Relaxed surfaces of PbGeS2 (P-1)

Miller indices refer to the conventional cell with roughly a = 5.8 Å, b = 5.9 Å, c = 6.1 Å, alpha = 108.1°, beta = 102.9°, gamma = 91.3°. A slab's termination, or an adsorbate's site, needn't be the most stable one. Unless it was free, the lattice is the bulk crystal's, which may come from another functional.

A (001) slab (6 Ge, 6 Pb and 12 S atoms), relaxed in r2SCAN+rVV10:
24
Lattice="5.7944 0 0 -0.1301 5.8608 0 0 0 28.6937" pbc="T T F"
Pb 2.901 1.014 7.243
S 0.04 1.436 7.501
Ge 5.596 3.823 7.492
S 3.108 3.855 7.61
S 3.027 0.723 9.926
S 5.652 4.119 9.896
Ge 3.215 4.183 9.984
Pb 0.066 1.232 10.253
Pb 1.427 4.759 12.823
Ge 4.087 1.814 13.059
S 4.268 5.299 13.111
S 1.657 1.882 13.242
S 4.232 2.151 15.451
Ge 1.801 2.219 15.634
S 1.49 4.595 15.582
Pb 4.331 5.135 15.871
Pb 0.028 2.801 18.441
Ge 2.543 5.711 18.71
S 2.861 3.31 18.767
S 0.106 5.775 18.798
S 2.78 0.178 21.083
Ge 0.293 0.21 21.201
S 0.054 2.597 21.193
Pb 2.988 3.019 21.451

A (100) slab (6 Ge, 6 Pb and 12 S atoms), relaxed in r2SCAN+rVV10:
24
Lattice="5.8622 0 0 -1.8915 5.7781 0 0 0 29.2374" pbc="T T F"
Pb 1.059 3.213 7.344
S 3.981 3.616 7.497
S 2.705 0.091 7.952
Ge 0.352 0.094 8.237
Ge 3.839 2.835 9.759
S 1.414 2.826 10.011
S 4.14 5.091 10.534
Pb 1.241 5.542 10.713
Pb 0.643 1.819 12.878
S 3.6 2.238 13.096
S 0.472 4.488 13.573
Ge 3.958 4.499 13.844
Ge 3.469 1.433 15.393
S 1.093 1.444 15.664
S 3.827 3.694 16.141
Pb 0.922 4.114 16.359
Pb 0.324 0.391 18.525
S 3.287 0.841 18.704
S 0.15 3.106 19.227
Ge 3.588 3.097 19.479
Ge 3.104 0.06 21
S 0.751 0.063 21.285
S 3.446 2.316 21.74
Pb 0.506 2.719 21.893

A (101) slab (6 Ge, 6 Pb and 12 S atoms), relaxed in r2SCAN+rVV10:
24
Lattice="5.8622 0 0 -1.7629 9.121 0 0 0 25.7522" pbc="T T F"
Pb 0.882 0.193 7.42
S 3.769 0.295 7.683
Ge 1.881 7.366 9.065
S -0.548 7.274 9.172
S 0.594 1.867 9.45
Ge 4.083 1.627 9.656
Pb 4.782 4.708 10.772
S 2.165 8.745 11.028
S 1.83 4.931 11.228
Pb -0.69 8.97 11.427
Ge 1.719 2.874 12.53
S 5.191 2.706 12.775
S 4.573 6.359 12.977
Ge 2.183 6.19 13.223
Pb 4.591 0.094 14.325
S 2.071 4.134 14.524
S 1.736 0.32 14.724
Pb 4.981 4.356 14.98
Ge -0.181 7.437 16.096
S 3.307 7.197 16.302
S 4.449 1.79 16.58
Ge 2.021 1.698 16.687
S 0.132 8.769 18.069
Pb 3.019 8.871 18.333

A (20-1) slab (8 Ge, 8 Pb and 16 S atoms), relaxed in r2SCAN+rVV10:
32
Lattice="5.8622 0 0 1.9506 11.602 0 0 0 26.123" pbc="T T F"
S 2.733 2.328 7.25
Ge 6.234 2.412 7.422
S 0.043 0.08 7.937
Pb 4.96 11.317 7.946
Pb 3.13 3.264 9.83
S 6.041 2.883 9.88
S 6.43 8.868 9.999
Ge 5.753 0.539 10.273
Ge 4.067 8.998 10.255
S 3.302 0.611 10.515
S 3.727 6.645 10.691
Pb 6.604 6.252 10.775
Pb 6.868 9.921 12.544
S 3.891 9.396 12.65
S 2.316 3.807 12.833
Ge 5.773 3.957 13.039
Ge 3.546 7.066 13.084
S 7.002 7.216 13.29
S 5.427 1.627 13.473
Pb 2.451 1.102 13.579
Pb 2.715 4.772 15.348
S 5.592 4.379 15.432
S 6.017 10.412 15.608
Ge 5.252 2.026 15.868
Ge 3.565 10.484 15.85
S 2.888 2.155 16.124
S 3.277 8.14 16.243
Pb 6.189 7.759 16.293
S 3.414 10.943 18.186
Pb 6.309 11.308 18.177
Ge 3.084 8.611 18.701
S 6.585 8.696 18.873

A (001) slab (8 Ge, 8 Pb and 16 S atoms), relaxed in r2SCAN+rVV10 with the first 8 atoms held:
32
Lattice="5.7944 0 0 -0.1301 5.8608 0 0 0 34.299" pbc="T T F"
S 4.251 2.179 15.412
S 1.499 4.596 15.56
Ge 1.828 2.222 15.655
Pb 4.336 5.147 15.878
Pb 0.062 2.825 18.421
Ge 2.571 5.749 18.644
S 2.899 3.376 18.739
S 0.147 5.793 18.887
Pb 2.904 1.01 7.241
S 0.045 1.436 7.498
Ge 5.603 3.822 7.485
S 3.114 3.851 7.605
S 3.031 0.717 9.922
S 5.657 4.119 9.888
Ge 3.219 4.178 9.977
Pb 0.07 1.236 10.253
Pb 1.432 4.755 12.809
Ge 4.082 1.818 13.035
S 4.271 5.305 13.119
S 1.655 1.877 13.258
S 2.873 0.234 21.041
S 0.127 2.666 21.18
Ge 0.446 0.293 21.264
Pb 2.967 3.217 21.49
Pb 4.459 0.875 24.046
Ge 1.179 3.793 24.322
S 1.497 1.394 24.377
S 4.536 3.853 24.411
S 1.284 4.12 26.694
S 4.484 0.675 26.801
Ge 4.59 4.149 26.813
Pb 1.624 1.1 27.058
